Relaxed surfaces of Hf6Pd16Ga7 (Fm-3m)

Miller indices refer to the conventional cell with roughly a = 12.3 Å. A slab's termination, or an adsorbate's site, needn't be the most stable one. Unless it was free, the lattice is the bulk crystal's, which may come from another functional.

A (110) slab (21 Ga, 18 Hf and 48 Pd atoms), relaxed in r2SCAN with the first 29 atoms held:
87
Lattice="8.6858 0 0 0 12.2836 0 0 0 26.4774" pbc="T T F"
Ga 0 0 11.843
Ga 4.343 0 11.843
Pd 2.301 1.444 11.843
Pd 6.384 1.444 11.843
Hf 4.343 3.657 11.843
Pd 1.551 4.168 11.843
Pd 7.134 4.168 11.843
Ga 0 6.142 11.843
Pd 1.551 8.116 11.843
Pd 7.134 8.116 11.843
Hf 4.343 8.626 11.843
Pd 2.301 10.84 11.843
Pd 6.384 10.84 11.843
Pd 0 1.974 13.394
Pd 0 10.31 13.394
Hf 2.586 6.142 13.6
Hf 6.1 6.142 13.6
Pd 4.343 1.444 13.884
Pd 4.343 10.84 13.884
Ga 2.171 3.071 14.014
Ga 6.514 3.071 14.014
Ga 2.171 9.213 14.014
Ga 6.514 9.213 14.014
Pd 0 4.698 14.144
Pd 0 7.585 14.144
Hf 1.757 0 14.429
Hf 6.929 0 14.429
Pd 4.343 4.168 14.634
Pd 4.343 8.116 14.634
Ga 0 6.142 7.27
Ga 4.343 6.142 7.406
Ga 4.343 0 7.529
Pd 2.601 1.909 7.511
Pd 6.085 1.909 7.511
Pd 2.601 10.375 7.511
Pd 6.085 10.375 7.511
Pd 2.047 4.742 7.613
Pd 6.639 4.742 7.613
Pd 2.047 7.542 7.613
Pd 6.639 7.542 7.613
Hf 0 2.768 7.7
Hf 0 9.516 7.7
Pd 4.343 4.149 9.005
Pd 4.343 8.135 9.005
Hf 1.873 0 9.354
Hf 6.812 0 9.354
Pd 0 4.751 9.558
Pd 0 7.533 9.558
Ga 2.206 3.084 9.686
Ga 6.48 3.084 9.686
Ga 2.206 9.199 9.686
Ga 6.48 9.199 9.686
Pd 4.343 1.441 9.764
Pd 4.343 10.843 9.764
Hf 2.623 6.142 10.095
Hf 6.063 6.142 10.095
Pd 0 1.974 10.25
Pd 0 10.309 10.25
Ga 4.343 0 16.151
Pd 2.791 2.004 16.198
Pd 5.895 2.004 16.198
Hf 0 2.453 16.204
Pd 2.042 4.682 16.174
Pd 6.644 4.682 16.174
Ga 4.343 6.142 16.166
Pd 2.042 7.601 16.174
Pd 6.644 7.601 16.174
Hf 0 9.831 16.204
Pd 2.791 10.28 16.198
Pd 5.895 10.28 16.198
Ga 0 6.142 16.301
Hf 1.855 0 17.799
Hf 6.831 0 17.799
Pd 4.343 4.24 17.893
Pd 4.343 8.043 17.893
Pd 0 4.526 18.28
Pd 0 7.758 18.28
Pd 4.343 1.401 18.435
Hf 2.373 6.142 18.402
Hf 6.313 6.142 18.402
Pd 4.343 10.883 18.435
Ga 2.173 3.063 18.486
Ga 6.512 3.063 18.486
Ga 2.173 9.221 18.486
Ga 6.512 9.221 18.486
Pd 0 1.685 18.863
Pd 0 10.599 18.863

A (100) slab (14 Ga, 12 Hf and 32 Pd atoms), relaxed in r2SCAN:
58
Lattice="8.6858 0 0 0 8.6858 0 0 0 27.2836" pbc="T T F"
Ga 6.583 2.103 7.731
Ga 2.103 6.583 7.731
Hf 0 0 8.476
Pd 2.606 0.25 8.593
Pd 0.25 2.606 8.593
Pd 8.436 6.08 8.593
Pd 6.08 8.436 8.593
Pd 4.501 2.16 9.151
Pd 6.526 4.185 9.151
Pd 2.16 4.501 9.151
Pd 4.185 6.526 9.151
Ga 4.343 4.343 10.369
Ga 4.343 0 10.516
Ga 0 4.343 10.516
Hf 6.932 1.754 10.635
Hf 1.754 6.932 10.635
Hf 1.805 1.805 10.696
Hf 6.88 6.88 10.696
Pd 4.349 2.343 12.014
Pd 2.343 4.349 12.014
Pd 6.343 4.337 12.014
Pd 4.337 6.343 12.014
Pd 2.826 0.011 12.537
Pd 0.011 2.826 12.537
Pd 8.675 5.86 12.537
Pd 5.86 8.675 12.537
Hf 0 0 13.083
Ga 6.526 2.16 13.618
Ga 2.16 6.526 13.618
Ga 2.183 2.183 13.666
Ga 6.503 6.503 13.666
Hf 4.343 4.343 14.201
Pd 4.354 1.517 14.746
Pd 7.169 4.332 14.746
Pd 1.517 4.354 14.746
Pd 4.332 7.169 14.746
Pd 2 0.006 15.269
Pd 0.006 2 15.269
Pd 8.68 6.686 15.269
Pd 6.686 8.68 15.269
Hf 6.148 2.538 16.588
Hf 2.589 2.589 16.649
Hf 2.538 6.148 16.588
Hf 6.097 6.097 16.649
Ga 4.343 0 16.768
Ga 0 4.343 16.768
Ga 0 0 16.914
Pd 2.183 0.158 18.132
Pd 0.158 2.183 18.132
Pd 8.528 6.503 18.132
Pd 6.503 8.528 18.132
Pd 4.593 1.737 18.691
Pd 6.949 4.093 18.691
Pd 1.737 4.593 18.691
Pd 4.093 6.949 18.691
Hf 4.343 4.343 18.807
Ga 2.24 2.24 19.552
Ga 6.446 6.446 19.552

A (111) slab (14 Ga, 12 Hf and 32 Pd atoms), relaxed in r2SCAN with the first 22 atoms held:
58
Lattice="8.6858 0 0 -4.3429 7.5222 0 0 0 27.9059" pbc="T T F"
Ga 4.343 0 11.879
Ga -2.171 3.761 11.879
Ga 2.171 3.761 11.879
Pd 4.343 2.507 12.925
Pd 0 3.223 13.019
Pd -1.551 5.91 13.019
Pd 1.551 5.91 13.019
Hf 1.757 1.014 13.314
Hf 6.929 1.014 13.314
Hf 4.343 5.494 13.314
Pd 4.343 0.15 14.592
Pd 2.301 3.686 14.592
Pd 6.384 3.686 14.592
Pd 0 0 15.298
Ga 0 2.507 15.425
Ga 4.343 2.507 15.425
Ga -2.171 6.268 15.425
Ga 2.171 6.268 15.425
Pd 0 5.015 15.552
Pd 2.301 1.329 16.259
Pd 6.384 1.329 16.259
Pd 4.343 4.865 16.259
Pd 0 2.567 7.778
Pd -2.12 6.239 7.778
Pd 2.12 6.239 7.778
Ga 2.199 1.27 8.221
Ga 6.486 1.27 8.221
Ga 0 5.015 8.22
Ga 4.343 4.982 8.221
Pd 4.343 2.507 8.306
Pd 0 0 8.553
Pd -2.046 3.834 9.192
Pd 2.046 3.834 9.192
Pd 0 7.377 9.192
Hf 0 2.069 10.45
Hf -2.551 6.488 10.45
Hf 2.551 6.488 10.45
Pd 2.773 1.601 10.715
Pd 5.913 1.601 10.715
Pd 4.343 4.32 10.715
Pd 0 5.015 10.812
Hf -1.781 3.987 17.491
Hf 1.781 3.987 17.491
Hf 0 7.071 17.491
Pd 0 1.746 17.806
Pd -2.831 6.649 17.806
Pd 2.831 6.649 17.806
Pd 4.343 2.507 18.039
Ga 2.181 1.259 19.06
Ga 6.505 1.259 19.06
Ga 4.343 5.004 19.06
Pd 0 0 20.103
Hf 0 2.95 20.109
Hf -1.789 6.047 20.109
Hf 1.789 6.047 20.109
Pd 4.343 0.52 20.166
Pd 2.622 3.501 20.166
Pd 6.064 3.501 20.166

A (311) slab (21 Ga, 18 Hf and 48 Pd atoms), relaxed in r2SCAN with the first 34 atoms held:
87
Lattice="8.6858 0 0 -4.3429 14.4038 0 0 0 27.3013" pbc="T T F"
Pd 4.343 2.697 11.474
Ga 4.343 0 11.799
Ga -2.171 7.202 11.799
Ga 2.171 7.202 11.799
Pd 0 11.707 12.123
Pd 2.301 4.544 12.345
Pd 6.384 4.544 12.345
Pd 4.343 11.037 12.394
Hf 1.757 1.589 12.548
Hf 6.929 1.589 12.548
Pd 0 6.173 12.527
Pd 4.343 6.39 13.215
Hf 0 8.916 13.255
Pd -1.551 13.562 13.584
Pd 1.551 13.562 13.584
Ga 0 3.928 13.651
Ga 4.343 3.928 13.651
Pd 2.792 8.698 13.717
Pd 5.894 8.698 13.717
Ga -2.171 11.13 13.651
Ga 2.171 11.13 13.651
Hf 4.343 13.344 14.046
Pd 4.343 1.466 14.086
Pd 0 1.683 14.775
Hf -1.757 6.267 14.753
Hf 1.757 6.267 14.753
Pd 0 11.223 14.907
Pd 2.301 3.313 14.956
Pd 6.384 3.313 14.956
Pd 4.343 10.554 15.178
Ga 2.171 0.655 15.502
Ga 6.514 0.655 15.502
Ga 4.343 7.857 15.502
Pd 4.343 5.159 15.827
Pd 4.343 9.558 7.614
Pd 0 9.015 7.795
Ga 0 6.529 8.087
Ga -2.074 13.63 8.214
Ga 2.074 13.63 8.214
Pd 0 3.762 8.601
Pd -2.124 11.11 8.672
Pd 2.124 11.11 8.672
Pd 4.343 12.838 8.784
Hf -2.434 8.273 9.022
Hf 2.434 8.273 9.022
Pd 0 12.975 9.536
Hf 0 1.092 9.726
Pd -1.658 5.731 9.799
Pd 1.658 5.731 9.799
Ga 0 10.484 9.834
Ga 2.211 3.304 9.899
Ga 6.475 3.304 9.899
Ga 4.343 10.536 9.898
Pd 2.769 0.879 9.977
Pd 5.917 0.879 9.977
Pd 0 7.993 10.456
Hf 4.343 5.441 10.607
Pd 4.343 8.265 11.051
Hf -2.595 12.816 11.094
Hf 2.595 12.816 11.094
Pd 0 3.352 11.253
Pd -2.008 9.865 11.273
Pd 2.008 9.865 11.273
Pd -2.413 12.391 16.014
Pd 2.413 12.391 16.014
Pd 0 4.362 16.203
Hf -1.777 9.446 16.232
Hf 1.777 9.446 16.232
Pd 0 13.947 16.206
Hf 4.343 2.396 16.735
Pd 4.343 14.29 16.995
Pd 2.671 7.065 17.323
Pd 6.015 7.065 17.323
Ga 2.269 4.537 17.35
Ga 6.417 4.537 17.35
Hf 0 6.752 17.372
Ga 0 11.657 17.375
Pd 1.698 2.068 17.531
Pd 6.988 2.068 17.531
Pd 4.343 9.292 17.658
Ga 4.343 11.873 17.727
Hf -1.834 13.931 18.182
Hf 1.834 13.931 18.182
Pd 0 9.199 18.323
Pd -2.142 11.032 18.523
Pd 2.142 11.032 18.523
Pd 0 12.673 19.667
